Relaxed structures from a DFT study of one Ca atom on free-standing monolayer 1H-WS2 with two neighbouring empty S columns

They can include metastable forms and reference structures, such as a clean host or a free molecule. Learned potentials proposed many of the starting structures, and made any amorphous part.

A slab (CaS50W27), relaxed in r2SCAN+rVV10:
78
Lattice="14.2655 8.2362 0 -14.2655 8.2362 0 0 0 17" pbc="T T F"
S -2.201 15.12 6.422
S 2.173 1.254 6.545
S 0.767 4.033 6.5
S -5.526 4.101 6.523
S -2.322 4.068 6.487
S 3.947 4.059 6.544
S 2.397 6.831 6.52
S -7.171 6.866 6.535
S -3.962 6.856 6.514
S -0.78 6.87 6.5
S 5.581 6.852 6.532
S 8.803 6.874 6.517
S -5.559 9.609 6.533
S -2.363 9.623 6.509
S 0.819 9.611 6.506
S 3.987 9.614 6.521
S 7.199 9.609 6.525
S 10.476 9.609 6.494
S -7.123 12.347 6.535
S -3.926 12.362 6.513
S -0.729 12.411 6.483
S 2.332 12.427 6.507
S 5.537 12.365 6.532
S -10.446 6.898 6.555
S -8.783 9.597 6.553
W -0.525 15.816 7.907
W -2.131 2.265 8.02
W 10.466 7.779 8.038
W -2.308 13.305 8.047
W 0.76 13.415 8.038
W 0.567 2.247 8.059
W 3.875 2.242 8.111
W -7.129 5.027 8.085
W -3.932 5.012 8.066
W -0.772 5.023 8.056
W 2.366 4.989 8.083
W 5.551 5.015 8.093
W -12.118 7.716 8.104
W -8.777 7.774 8.105
W -5.555 7.769 8.085
W -2.366 7.782 8.068
W 0.809 7.773 8.067
W 3.982 7.772 8.081
W 7.198 7.775 8.079
W -7.153 10.516 8.096
W -3.944 10.535 8.078
W -0.76 10.542 8.06
W 2.383 10.546 8.07
W 5.58 10.522 8.082
W 8.816 10.507 8.071
W -5.502 13.276 8.077
W 3.916 13.296 8.084
S -2.307 4.046 9.606
S 0.738 4.036 9.634
S -5.511 4.097 9.628
S 3.942 4.086 9.649
S -3.946 6.847 9.631
S 2.385 6.841 9.634
S -7.155 6.856 9.649
S -0.78 6.862 9.625
S 5.585 6.863 9.637
S 8.838 6.888 9.614
S -5.542 9.608 9.641
S -2.349 9.623 9.628
S 0.813 9.614 9.623
S 3.977 9.619 9.633
S 7.207 9.608 9.632
S 10.542 9.596 9.601
S -7.109 12.359 9.645
S -3.902 12.382 9.629
S -0.723 12.422 9.611
S 2.315 12.424 9.621
S 5.535 12.36 9.636
S -2.077 15.189 9.578
S 2.152 1.284 9.684
S -10.434 6.874 9.651
S -8.769 9.6 9.655
Ca -0.559 0.876 10.578

A slab (CaS50W27), relaxed in r2SCAN+rVV10:
78
Lattice="14.2655 8.2362 0 -14.2655 8.2362 0 0 0 17" pbc="T T F"
S 0.738 4.045 6.443
S 3.964 4.164 6.376
S 7.178 4.164 6.44
S -8.698 9.596 6.371
S -5.52 9.626 6.439
S -0.721 12.418 6.449
S 2.143 1.29 6.546
S -5.538 4.122 6.493
S -2.344 4.095 6.465
S -10.438 6.874 6.478
S -7.165 6.866 6.47
S -3.957 6.868 6.465
S -0.783 6.869 6.463
S 2.389 6.861 6.463
S 5.597 6.897 6.471
S 8.839 6.93 6.495
S -2.345 9.629 6.455
S 0.826 9.622 6.473
S 3.986 9.633 6.488
S 7.185 9.638 6.496
S 10.465 9.635 6.498
S -3.894 12.409 6.454
S 2.355 12.419 6.487
S 5.515 12.382 6.509
S -2.107 15.236 6.518
W 3.963 2.302 7.852
W 0.452 2.244 8.006
W -2.178 2.331 8.028
W -7.142 5.05 8.045
W -3.949 5.045 8.037
W -0.778 5.036 8.033
W 2.374 4.99 7.987
W 5.563 5.037 7.995
W 8.78 5.07 8.015
W -12.14 7.694 8.02
W -8.783 7.808 7.994
W -5.554 7.797 8.014
W -2.367 7.794 8.025
W 0.804 7.779 8.025
W 3.983 7.782 8.031
W 7.198 7.8 8.042
W -7.12 10.549 7.975
W -0.76 10.547 8.023
W 2.388 10.547 8.044
W -3.932 10.555 8.006
W -2.292 13.321 8.027
W 0.76 13.374 8.033
W 10.463 7.822 8.067
W 5.568 10.539 8.06
W 8.788 10.537 8.052
W 3.907 13.318 8.068
W -0.474 15.746 8.179
S 3.928 4.047 9.52
S 7.163 4.137 9.548
S -8.759 9.643 9.501
S 0.781 3.989 9.573
S -5.532 4.134 9.601
S -2.328 4.094 9.598
S 2.387 6.824 9.568
S -7.175 6.905 9.571
S -3.965 6.885 9.586
S -0.782 6.873 9.591
S 5.583 6.857 9.577
S 8.814 6.894 9.59
S -10.468 6.987 9.607
S -5.543 9.642 9.553
S -2.359 9.636 9.578
S 0.808 9.612 9.59
S 3.974 9.613 9.607
S 7.189 9.624 9.61
S 10.483 9.652 9.592
S -3.908 12.383 9.569
S -0.737 12.407 9.596
S 2.314 12.424 9.608
S 5.53 12.387 9.611
S -2.185 15.115 9.678
S 0.759 0.532 9.792
Ca -11.256 9.775 10.629

A slab (CaS50W27), relaxed in r2SCAN+rVV10:
78
Lattice="14.2655 8.2362 0 -14.2655 8.2362 0 0 0 17" pbc="T T F"
S 0.817 0.558 6.531
S -2.327 4.189 6.537
S 4.001 4.186 6.457
S 7.213 4.164 6.508
S -3.938 6.903 6.548
S 5.624 6.922 6.525
S 8.848 6.929 6.536
S -8.645 9.595 6.45
S -5.485 9.637 6.52
S -2.312 9.623 6.544
S 7.204 9.664 6.546
S -3.864 12.388 6.524
S -0.682 12.384 6.525
S -2.164 15.154 6.498
S 0.765 3.958 6.587
S -5.522 4.155 6.561
S 2.406 6.83 6.56
S -10.475 6.949 6.557
S -7.158 6.894 6.557
S -0.748 6.866 6.566
S 0.854 9.605 6.562
S 4.006 9.628 6.553
S 10.481 9.673 6.557
S 2.388 12.405 6.556
S 5.532 12.406 6.575
W -10.121 10.624 7.985
W 0.213 2.233 8.145
W -2.233 2.471 8.126
W -0.757 5.05 8.146
W 2.424 4.959 8.091
W -7.127 5.064 8.117
W -3.951 5.091 8.122
W 5.61 5.077 8.055
W -12.155 7.533 8.148
W -5.534 7.821 8.097
W -2.341 7.802 8.12
W 0.835 7.774 8.122
W 4.014 7.783 8.101
W 7.226 7.825 8.089
W 10.48 7.827 8.087
W -8.781 7.852 8.079
W -7.085 10.549 8.053
W -0.728 10.535 8.112
W 2.424 10.537 8.124
W 5.588 10.55 8.117
W -3.901 10.555 8.09
W 8.8 10.56 8.111
W -5.454 13.313 8.071
W -2.255 13.3 8.087
W 0.828 13.309 8.117
W 3.927 13.336 8.141
W -0.454 15.676 8.091
S 4.031 4.121 9.624
S 7.204 4.161 9.615
S -7.166 6.923 9.639
S 5.632 6.886 9.64
S 8.846 6.914 9.625
S -8.722 9.661 9.636
S -5.515 9.658 9.643
S -3.879 12.396 9.638
S 0.804 3.972 9.715
S -5.527 4.149 9.674
S -2.348 4.181 9.726
S 2.427 6.816 9.651
S -3.957 6.918 9.679
S -0.752 6.89 9.695
S -10.422 6.98 9.719
S -2.332 9.641 9.671
S 0.846 9.608 9.679
S 4.013 9.609 9.677
S 7.209 9.639 9.665
S 10.473 9.646 9.659
S -0.706 12.393 9.685
S 2.375 12.398 9.702
S 5.55 12.395 9.676
S -2.19 15.142 9.66
S 0.632 0.459 9.805
Ca 2.761 1.822 10.55
